Relaxed crystal structures

CrTaO5 (P4/n), relaxed in r2SCAN+U+rVV10:
{"group": "P4/n", "origin": 2, "cell": {"a": 6.689, "c": 3.949}, "sites": [["Ta", "2c", 0.25, 0.25, 0.2814], ["Cr", "2a", 0.25, 0.75, 0], ["O", "2c", 0.25, 0.25, 0.7477], ["O", "8g", 0.0437, 0.7155, 0.761]]}

CrVO5 (P4/n), relaxed in r2SCAN+U+rVV10:
{"group": "P4/n", "origin": 2, "cell": {"a": 6.352, "c": 4.049}, "sites": [["V", "2c", 0.25, 0.25, 0.3223], ["Cr", "2a", 0.25, 0.75, 0], ["O", "2c", 0.25, 0.25, 0.7181], ["O", "8g", 0.0447, 0.6961, 0.7676]]}
